Relaxed structures from a DFT study of Al on Ru's site paired with one Ru vacancy in Ru2Al3 (I4/mmm)

They can include metastable forms and reference structures, such as a clean host or a free molecule. Learned potentials proposed many of the starting structures, and made any amorphous part.

A periodic cell (Al76Ru48), relaxed in r2SCAN:
124
Lattice="-7.6927 -7.6927 -7.143 -7.6927 7.6927 -7.143 7.6927 -7.6927 -7.143" pbc="T T T"
Ru -9.163 -6.182 -19.893
Al -4.871 -8.073 -18.557
Ru -3.505 -6.464 -17.478
Al -6.118 -6.115 -17.104
Al -12.282 -3.09 -17.097
Al -9.242 -3.073 -17.083
Al -3.017 -9.222 -17.017
Al -6.154 -3.033 -17.033
Al -3.069 -3.024 -17.016
Ru -4.637 -10.64 -15.814
Ru -7.546 -7.72 -15.812
Ru -7.658 -4.639 -15.847
Ru -4.589 -4.601 -15.78
Al -4.785 -7.85 -15.681
Ru -10.77 -1.563 -15.659
Al -9.091 -3.231 -14.379
Al -3.079 -12.288 -14.291
Al -0.004 -9.233 -14.286
Al -9.187 -6.175 -14.316
Al -3.037 -6.081 -14.296
Al -0.007 -6.134 -14.282
Al -0.066 -3.155 -14.339
Al -6.164 -3.074 -14.28
Al -3.054 -3.077 -14.273
Al -3.051 0.006 -14.276
Al -2.975 -9.33 -14.244
Al -6.236 -6.051 -14.248
Al -10.742 -1.768 -12.993
Ru -4.626 -7.704 -12.943
Ru -1.517 -10.795 -12.754
Ru 1.545 -10.771 -12.763
Ru -1.541 -7.698 -12.799
Ru 1.543 -7.69 -12.772
Ru -7.702 -4.613 -12.755
Ru -4.628 -4.603 -12.784
Ru 1.522 -4.597 -12.774
Ru -10.79 -4.501 -12.763
Ru -1.504 -1.552 -12.778
Ru -7.81 -1.53 -12.757
Ru -4.632 -1.536 -12.772
Ru -7.758 1.54 -12.776
Ru -4.606 1.529 -12.782
Ru -1.532 -4.606 -12.749
Ru -13.661 1.495 -12.687
Al -3.085 -9.215 -11.569
Al -3.096 -6.167 -11.584
Al 0.025 -12.314 -11.502
Al -6.146 -9.226 -11.498
Al -0.007 -9.213 -11.509
Al -6.12 -6.176 -11.527
Al -0.008 -6.164 -11.508
Al -6.167 -3.063 -11.498
Al -3.074 -3.066 -11.508
Al 0.091 -0.109 -11.477
Al -6.175 -0.002 -11.537
Al -3.055 -0.014 -11.528
Al -9.236 0.066 -11.451
Al -9.162 -3.164 -11.426
Al 2.923 -3.063 -11.407
Al 0.064 -3.009 -11.448
Al -9.295 3.037 -11.391
Al -4.572 -7.691 -9.883
Al -1.582 -7.688 -9.908
Al 1.555 -7.687 -9.922
Al 4.605 -7.677 -9.902
Al -7.668 -4.658 -9.907
Al -4.601 -4.626 -9.93
Al -1.548 -4.619 -9.933
Al 1.524 -4.621 -9.879
Al 4.569 -4.581 -9.896
Al -7.718 -1.499 -9.903
Al -4.616 -1.524 -9.928
Al -1.516 -1.528 -9.897
Al -7.688 1.521 -9.91
Al -4.605 1.505 -9.931
Al -1.484 1.478 -9.933
Al -7.725 4.6 -9.947
Ru -0.004 -9.235 -8.665
Ru -6.149 -6.156 -8.652
Ru -0.002 -6.157 -8.671
Ru -9.241 -6.14 -8.653
Ru -9.228 -3.073 -8.674
Ru -6.18 -3.057 -8.692
Ru -3.085 -3.077 -8.668
Ru 0.012 -3.062 -8.68
Ru -9.302 3.018 -8.726
Ru -6.173 3.045 -8.711
Ru -3.062 3.053 -8.677
Ru 3.074 -9.208 -8.623
Ru 3.073 -6.134 -8.64
Ru -6.164 -0.005 -8.648
Ru -3.063 -0.007 -8.648
Ru -9.283 0.05 -8.642
Ru -3.087 -6.156 -8.482
Al -4.762 -7.736 -7.254
Al -4.729 4.452 -7.256
Al -7.702 -7.671 -7.161
Al -1.403 -7.682 -7.226
Al -4.732 -4.475 -7.215
Al -1.426 -4.502 -7.212
Al -4.629 -1.542 -7.155
Al -4.631 1.549 -7.15
Al 1.526 -7.688 -7.144
Al -7.678 -4.624 -7.133
Al 1.528 -4.606 -7.136
Al 1.395 -1.686 -7.062
Al -1.518 -1.541 -7.148
Al -3.18 -6.069 -5.789
Ru -6.137 6.094 -5.829
Ru -3.062 -3.123 -5.656
Ru -3.079 0.021 -5.665
Ru -0.041 -3.119 -5.564
Ru 3.08 -3.09 -5.624
Ru -0.004 0.003 -5.62
Al 4.64 -4.653 -4.368
Al 1.544 -4.641 -4.359
Al -4.593 -1.526 -4.391
Al -1.564 -1.519 -4.375
Al -4.611 1.561 -4.385
Al -1.578 1.557 -4.376
Al -4.608 -4.457 -4.286
Al -0.018 0.016 -2.799
Ru 1.532 -1.559 -1.599
Ru -1.536 -1.528 -1.513
